Relaxed point defects in MgGa2Se4 (Pnnm)

Each is one defect in a periodic cell, named by the atoms that it adds and removes. Nearby atoms may have rearranged, and its site needn't be the most stable one. Unless it was free, the lattice is the bulk crystal's, which may come from another functional.

One Se vacancy (Ga16Mg8Se31, charge +2), relaxed in r2SCAN+rVV10:
55
Lattice="-6.3266 0 7.7818 -6.3266 0 -7.7818 0 -14.2336 0" pbc="T T T"
Se -7.654 -13.439 -5.852
Se -4.808 -4.721 -5.9
Se -4.94 -8.014 -3.966
Se -8.157 -6.146 -3.983
Se -4.628 -11.8 -3.878
Ga -7.328 -8.48 -3.894
Ga -5.783 -5.657 -3.905
Mg -6.062 -0.029 -3.888
Se -7.568 -2.558 -3.838
Ga -2.184 -1.498 -2.056
Se -7.626 -13.336 -1.962
Ga -10.005 -12.829 -1.955
Se -1.835 -9.771 -2.024
Mg -9.586 -6.99 -2.003
Mg -3.492 -7.047 -1.953
Ga -3.711 -12.893 -1.939
Se -8.322 -9.493 -1.94
Se -4.84 -4.645 -1.935
Ga -8.495 -1.421 -1.927
Se -4.545 -1.005 -1.941
Se -10.87 -0.937 -1.937
Mg -12.317 -14.109 -0.001
Se -4.627 -11.813 -0.001
Se -10.927 -11.736 -0.002
Ga -1.317 -8.753 0
Ga -7.323 -8.501 -0.004
Se -4.938 -8.083 -0.001
Se -1.746 -6.395 0.001
Se -8.174 -6.147 0.002
Ga -5.776 -5.71 0
Ga -12.627 -4.696 -0.005
Se -1.261 -2.557 0.002
Se -7.574 -2.501 -0.003
Mg -6.106 -0.035 -0.002
Ga -3.711 -12.892 1.938
Se -8.317 -9.486 1.938
Se -4.842 -4.644 1.936
Ga -8.495 -1.421 1.921
Se -4.545 -1.004 1.938
Se -10.87 -0.938 1.935
Se -7.627 -13.337 1.96
Ga -10.006 -12.829 1.952
Se -1.834 -9.768 2.026
Mg -9.592 -6.991 2.001
Mg -3.494 -7.047 1.953
Ga -2.185 -1.497 2.057
Se -7.571 -2.555 3.836
Se -4.628 -11.799 3.875
Ga -7.327 -8.48 3.898
Ga -5.786 -5.656 3.906
Mg -6.062 -0.029 3.886
Se -4.938 -8.012 3.969
Se -8.159 -6.148 3.978
Se -7.654 -13.44 5.849
Se -4.799 -4.721 5.896

One Se vacancy (Ga16Mg8Se31), loosely relaxed in r2SCAN+rVV10:
55
Lattice="-6.3266 0 7.7818 -6.3266 0 -7.7818 0 -14.2336 0" pbc="T T T"
Se -7.879 -13.253 -5.827
Se -4.787 -0.92 -5.842
Mg -6.333 -14.224 -3.892
Se -4.865 -11.762 -3.891
Ga -7.096 -8.527 -3.915
Se -4.697 -8.109 -3.878
Se -7.938 -6.179 -3.939
Ga -5.545 -5.781 -3.889
Se -7.807 -2.447 -3.898
Mg -9.412 -7.078 -2.018
Se -4.694 -4.669 -1.953
Se -7.878 -13.287 -1.943
Ga -10.261 -12.823 -1.944
Ga -3.94 -12.823 -1.945
Se -8.114 -9.542 -1.949
Mg -3.1 -7.174 -1.874
Ga -8.728 -1.387 -1.946
Ga -2.394 -1.357 -1.943
Se -4.784 -0.924 -1.947
Se -1.556 -9.499 -1.832
Se -10.994 -4.902 -1.829
Mg -6.33 -14.23 0
Mg -0.019 -14.198 0
Se -4.872 -11.763 0
Se -11.182 -11.74 -0.001
Ga -7.118 -8.539 -0.001
Ga -0.368 -8.357 0
Se -4.753 -8.106 -0.001
Se -7.989 -6.208 -0.002
Ga -12.061 -6.12 -0.002
Se -1.816 -5.937 -0.002
Ga -5.57 -5.765 -0.003
Se -7.802 -2.452 0
Se -1.453 -2.398 0
Se -1.557 -9.503 1.83
Se -10.998 -4.903 1.828
Se -7.878 -13.286 1.944
Ga -10.261 -12.822 1.943
Ga -3.94 -12.822 1.946
Se -8.115 -9.542 1.946
Mg -3.097 -7.175 1.871
Ga -8.727 -1.386 1.945
Ga -2.394 -1.357 1.944
Se -4.784 -0.923 1.947
Mg -9.411 -7.074 2.016
Se -4.698 -4.673 1.95
Mg -6.332 -14.224 3.892
Se -4.866 -11.761 3.892
Ga -7.097 -8.526 3.911
Se -4.697 -8.109 3.874
Se -7.937 -6.177 3.938
Ga -5.544 -5.781 3.889
Se -7.807 -2.445 3.898
Se -7.878 -13.253 5.827
Se -4.788 -0.92 5.842

One Se vacancy (Ga16Mg8Se31, charge +1, atomic moments summing to 0.5 μB), relaxed in r2SCAN+rVV10:
55
Lattice="-6.3266 0 7.7818 -6.3266 0 -7.7818 0 -14.2336 0" pbc="T T T"
Se -4.847 -4.751 -5.882
Se -7.653 -13.386 -5.844
Se -4.647 -11.798 -3.878
Ga -7.35 -8.525 -3.906
Se -4.951 -8.052 -3.94
Se -8.182 -6.162 -3.926
Ga -5.806 -5.714 -3.874
Mg -6.071 -0.019 -3.883
Se -7.554 -2.523 -3.845
Se -7.635 -13.318 -1.953
Ga -10.017 -12.827 -1.954
Mg -9.651 -7.044 -1.974
Ga -2.175 -1.457 -2.045
Ga -3.71 -12.864 -1.937
Se -1.865 -9.593 -1.908
Se -8.335 -9.518 -1.929
Mg -3.374 -7.2 -1.921
Se -4.827 -4.704 -1.925
Ga -8.493 -1.409 -1.927
Se -4.539 -0.989 -1.937
Se -10.871 -0.94 -1.942
Mg -12.343 -14.145 0.001
Se -10.952 -11.758 0.001
Se -4.654 -11.813 0.002
Ga -0.637 -8.587 0.005
Ga -7.341 -8.515 0.003
Se -4.962 -8.127 0.004
Se -1.763 -6.327 0.007
Se -8.202 -6.172 0.007
Ga -5.769 -5.775 0.001
Ga -0.023 -4.72 0.004
Se -7.57 -2.482 0.001
Se -1.205 -2.469 0.002
Mg -6.102 -0.021 0.001
Ga -3.71 -12.864 1.94
Se -1.862 -9.598 1.92
Se -8.333 -9.519 1.937
Mg -3.379 -7.21 1.933
Se -4.832 -4.711 1.933
Ga -8.492 -1.409 1.93
Se -4.539 -0.989 1.94
Se -10.87 -0.94 1.944
Se -7.635 -13.318 1.955
Ga -10.017 -12.826 1.956
Mg -9.659 -7.054 1.985
Ga -2.175 -1.457 2.048
Se -7.553 -2.522 3.848
Se -4.647 -11.797 3.88
Ga -7.352 -8.524 3.917
Se -8.183 -6.162 3.933
Ga -5.807 -5.714 3.887
Mg -6.071 -0.018 3.885
Se -4.953 -8.051 3.953
Se -7.654 -13.386 5.846
Se -4.845 -4.746 5.892

One Se vacancy (Ga16Mg8Se31, charge -2), relaxed in r2SCAN+rVV10:
55
Lattice="-6.3266 0 7.7818 -6.3266 0 -7.7818 0 -14.2336 0" pbc="T T T"
Mg -6.325 -0.469 -7.732
Se -7.777 -13.351 -5.91
Se -4.829 -1.07 -5.742
Mg -6.194 -14.04 -3.875
Se -4.738 -11.726 -3.867
Ga -7.099 -8.589 -3.89
Se -4.718 -8.107 -3.886
Se -7.947 -6.238 -3.893
Ga -5.559 -5.773 -3.895
Se -7.878 -2.479 -3.831
Se -7.827 -13.244 -1.975
Ga -3.848 -12.76 -1.952
Se -1.715 -9.621 -1.954
Mg -3.175 -7.146 -1.957
Se -4.635 -4.682 -1.962
Ga -2.382 -1.395 -1.982
Se -8.05 -9.603 -1.935
Mg -9.498 -7.164 -1.946
Se -10.943 -4.721 -1.934
Ga -8.763 -1.23 -1.936
Se -4.737 -0.863 -1.917
Ga -10.379 -12.357 -1.533
Mg -6.357 -14.112 0.002
Se -4.749 -11.677 -0.021
Ga -0.8 -8.566 -0.005
Ga -7.101 -8.543 -0.002
Se -11.055 -8.141 -0.009
Se -4.721 -8.057 -0.005
Se -7.949 -6.203 -0.003
Se -1.623 -6.227 -0.005
Ga -11.886 -5.787 -0.003
Ga -5.564 -5.721 -0.005
Se -1.63 -2.594 0.013
Se -7.869 -2.381 0.006
Ga -10.479 -12.576 1.52
Ga -3.854 -12.746 1.913
Se -8.049 -9.609 1.926
Se -1.718 -9.624 1.939
Mg -9.499 -7.177 1.938
Mg -3.176 -7.145 1.947
Se -10.941 -4.745 1.935
Se -4.759 -0.841 1.939
Se -7.879 -13.255 1.961
Se -4.636 -4.679 1.951
Ga -2.411 -1.403 2.003
Ga -8.766 -1.265 1.969
Se -4.729 -11.66 3.796
Mg -6.199 -13.956 3.884
Ga -7.098 -8.584 3.877
Se -4.723 -8.086 3.878
Se -7.945 -6.237 3.884
Ga -5.56 -5.754 3.895
Se -7.819 -2.463 3.863
Se -4.8 -0.834 5.83
Se -7.775 -13.33 5.929

One Se vacancy (Ga16Mg8Se31, charge -1, atomic moments summing to 0.6 μB), relaxed in r2SCAN+rVV10:
55
Lattice="-6.3266 0 7.7818 -6.3266 0 -7.7818 0 -14.2336 0" pbc="T T T"
Se -7.804 -13.347 -5.918
Se -4.78 -0.899 -5.849
Se -4.749 -11.735 -3.979
Mg -6.234 -14.043 -3.918
Ga -7.1 -8.566 -3.89
Se -4.72 -8.079 -3.891
Se -7.948 -6.224 -3.894
Ga -5.564 -5.747 -3.898
Se -7.826 -2.466 -3.858
Ga -3.873 -12.735 -1.986
Se -1.705 -9.614 -1.951
Mg -3.178 -7.133 -1.955
Se -4.641 -4.662 -1.962
Ga -2.433 -1.403 -1.995
Se -4.776 -0.838 -1.96
Se -7.856 -13.264 -1.946
Se -8.034 -9.598 -1.933
Mg -9.496 -7.145 -1.944
Se -10.956 -4.693 -1.94
Ga -8.719 -1.305 -1.935
Ga -10.321 -12.627 -1.472
Mg -6.315 -14.116 0.003
Se -4.767 -11.686 -0.001
Ga -7.096 -8.525 -0.003
Ga -0.797 -8.547 -0.004
Se -11.054 -8.104 -0.004
Se -4.718 -8.042 -0.003
Se -7.948 -6.191 -0.002
Se -1.625 -6.214 -0.004
Ga -11.892 -5.754 -0.002
Ga -5.564 -5.706 -0.004
Se -1.696 -2.605 0.005
Se -7.812 -2.42 0.003
Mg -0.103 -0.509 0.006
Ga -10.33 -12.648 1.49
Se -8.033 -9.598 1.928
Se -1.707 -9.615 1.943
Mg -9.498 -7.15 1.938
Mg -3.178 -7.131 1.947
Se -10.954 -4.697 1.938
Ga -8.717 -1.309 1.944
Se -7.859 -13.266 1.953
Ga -3.872 -12.728 1.988
Se -4.643 -4.658 1.954
Ga -2.438 -1.403 2.002
Se -4.78 -0.831 1.969
Mg -6.23 -14.02 3.927
Ga -7.097 -8.562 3.882
Se -4.72 -8.071 3.884
Se -7.948 -6.223 3.887
Ga -5.566 -5.739 3.892
Se -7.823 -2.467 3.867
Se -4.739 -11.725 3.984
Se -7.805 -13.344 5.925
Se -4.778 -0.878 5.859

One Se vacancy (Ga16Mg8Se31, charge +2), relaxed in HSE06:
55
Lattice="-6.3266 0 7.7818 -6.3266 0 -7.7818 0 -14.2336 0" pbc="T T T"
Se -7.66 -13.446 -5.854
Se -4.803 -4.742 -5.904
Se -4.939 -8.019 -3.965
Se -8.148 -6.146 -3.981
Se -4.639 -11.819 -3.87
Ga -7.324 -8.475 -3.896
Ga -5.779 -5.667 -3.91
Mg -6.063 -0.026 -3.886
Se -7.548 -2.539 -3.83
Ga -2.182 -1.498 -2.069
Se -7.637 -13.335 -1.958
Ga -10.012 -12.838 -1.966
Se -1.838 -9.741 -2.024
Mg -9.587 -6.985 -2.01
Mg -3.494 -7.044 -1.958
Ga -3.712 -12.898 -1.937
Se -8.325 -9.462 -1.934
Se -4.843 -4.668 -1.937
Ga -8.499 -1.414 -1.927
Se -4.54 -1.004 -1.938
Se -10.875 -0.939 -1.935
Mg -12.318 -14.105 -0.001
Se -10.913 -11.767 0
Se -4.634 -11.833 -0.002
Ga -1.319 -8.736 0
Ga -7.313 -8.496 0.004
Se -4.927 -8.083 0
Se -1.757 -6.382 -0.002
Se -8.172 -6.15 -0.003
Ga -5.779 -5.721 -0.001
Ga -12.634 -4.692 0.004
Se -7.566 -2.471 0.001
Se -1.257 -2.539 -0.005
Mg -6.105 -0.031 -0.001
Ga -3.712 -12.898 1.934
Se -8.332 -9.472 1.936
Se -4.841 -4.669 1.933
Ga -8.499 -1.414 1.929
Se -4.539 -1.005 1.936
Se -10.875 -0.939 1.931
Se -7.636 -13.335 1.955
Ga -10.012 -12.838 1.965
Se -1.841 -9.745 2.022
Mg -9.583 -6.988 2.01
Mg -3.493 -7.045 1.958
Ga -2.181 -1.5 2.061
Se -7.544 -2.544 3.829
Se -4.638 -11.82 3.868
Ga -7.324 -8.476 3.89
Ga -5.779 -5.665 3.907
Mg -6.064 -0.027 3.883
Se -4.941 -8.018 3.963
Se -8.147 -6.146 3.985
Se -7.66 -13.445 5.852
Se -4.814 -4.739 5.906

One Se vacancy (Ga16Mg8Se31, charge +1, atomic moments summing to 0.5 μB), relaxed in HSE06:
55
Lattice="-6.3266 0 7.7818 -6.3266 0 -7.7818 0 -14.2336 0" pbc="T T T"
Se -4.848 -4.769 -5.892
Se -7.657 -13.395 -5.846
Se -4.652 -11.821 -3.874
Ga -7.354 -8.52 -3.91
Se -4.96 -8.055 -3.945
Se -8.169 -6.16 -3.932
Ga -5.797 -5.72 -3.881
Mg -6.071 -0.016 -3.88
Se -7.541 -2.501 -3.839
Se -7.645 -13.319 -1.952
Ga -10.021 -12.832 -1.957
Mg -9.644 -7.037 -1.982
Ga -2.173 -1.459 -2.045
Ga -3.707 -12.87 -1.936
Se -1.877 -9.556 -1.898
Se -8.342 -9.494 -1.927
Mg -3.383 -7.2 -1.931
Se -4.834 -4.735 -1.923
Ga -8.495 -1.404 -1.925
Se -4.535 -0.987 -1.935
Se -10.871 -0.938 -1.942
Mg -12.34 -14.142 0.001
Se -10.946 -11.778 0.002
Se -4.656 -11.835 0.001
Ga -0.627 -8.581 0.004
Ga -7.339 -8.51 0.006
Se -4.959 -8.125 0.002
Se -1.781 -6.338 0.007
Se -8.194 -6.171 0.006
Ga -5.768 -5.78 0.01
Ga -0.026 -4.739 0.004
Se -7.556 -2.46 0.002
Se -1.194 -2.457 0.002
Mg -6.102 -0.019 0.001
Ga -3.707 -12.871 1.938
Se -1.878 -9.555 1.907
Se -8.344 -9.496 1.938
Mg -3.389 -7.206 1.942
Se -4.825 -4.728 1.935
Ga -8.495 -1.404 1.928
Se -4.535 -0.988 1.938
Se -10.871 -0.939 1.944
Se -7.644 -13.319 1.955
Ga -10.021 -12.833 1.96
Mg -9.649 -7.043 1.992
Ga -2.173 -1.459 2.048
Se -7.541 -2.501 3.842
Se -4.651 -11.821 3.876
Ga -7.354 -8.52 3.919
Se -8.171 -6.16 3.939
Ga -5.798 -5.721 3.885
Mg -6.071 -0.016 3.883
Se -4.96 -8.056 3.96
Se -7.657 -13.394 5.85
Se -4.852 -4.769 5.897

One Se vacancy (Ga16Mg8Se31), relaxed in HSE06:
55
Lattice="-6.3266 0 7.7818 -6.3266 0 -7.7818 0 -14.2336 0" pbc="T T T"
Se -7.884 -13.254 -5.825
Se -4.781 -0.915 -5.844
Se -7.923 -6.175 -3.957
Mg -6.332 -14.224 -3.892
Se -4.878 -11.782 -3.89
Ga -7.094 -8.522 -3.911
Se -4.694 -8.115 -3.867
Ga -5.533 -5.79 -3.88
Se -7.8 -2.422 -3.895
Se -8.124 -9.524 -1.951
Mg -9.401 -7.072 -2.034
Se -7.883 -13.283 -1.944
Ga -10.264 -12.824 -1.947
Ga -3.944 -12.828 -1.946
Mg -3.094 -7.173 -1.862
Se -4.685 -4.69 -1.944
Ga -8.721 -1.378 -1.943
Ga -2.389 -1.356 -1.944
Se -4.778 -0.926 -1.947
Se -1.566 -9.488 -1.842
Se -11.003 -4.94 -1.834
Mg -6.33 -14.23 0
Mg -0.023 -14.201 0
Se -11.19 -11.77 0.001
Se -4.881 -11.784 -0.001
Ga -7.126 -8.54 -0.001
Ga -0.407 -8.355 -0.003
Se -4.766 -8.109 -0.002
Se -7.984 -6.213 -0.002
Ga -12.08 -6.114 0
Se -1.826 -5.907 -0.001
Ga -5.566 -5.771 0.002
Se -7.793 -2.431 0.001
Se -1.445 -2.379 0
Se -1.563 -9.484 1.838
Se -11 -4.935 1.83
Se -7.883 -13.283 1.943
Ga -10.264 -12.824 1.948
Ga -3.944 -12.829 1.944
Se -8.123 -9.521 1.949
Mg -3.095 -7.172 1.86
Se -4.679 -4.683 1.942
Ga -8.722 -1.378 1.944
Ga -2.389 -1.356 1.943
Se -4.779 -0.926 1.947
Mg -9.4 -7.069 2.032
Mg -6.332 -14.224 3.892
Se -4.876 -11.784 3.889
Ga -7.095 -8.521 3.91
Se -4.694 -8.115 3.865
Ga -5.533 -5.79 3.872
Se -7.799 -2.422 3.894
Se -7.923 -6.175 3.954
Se -7.884 -13.253 5.826
Se -4.78 -0.915 5.844
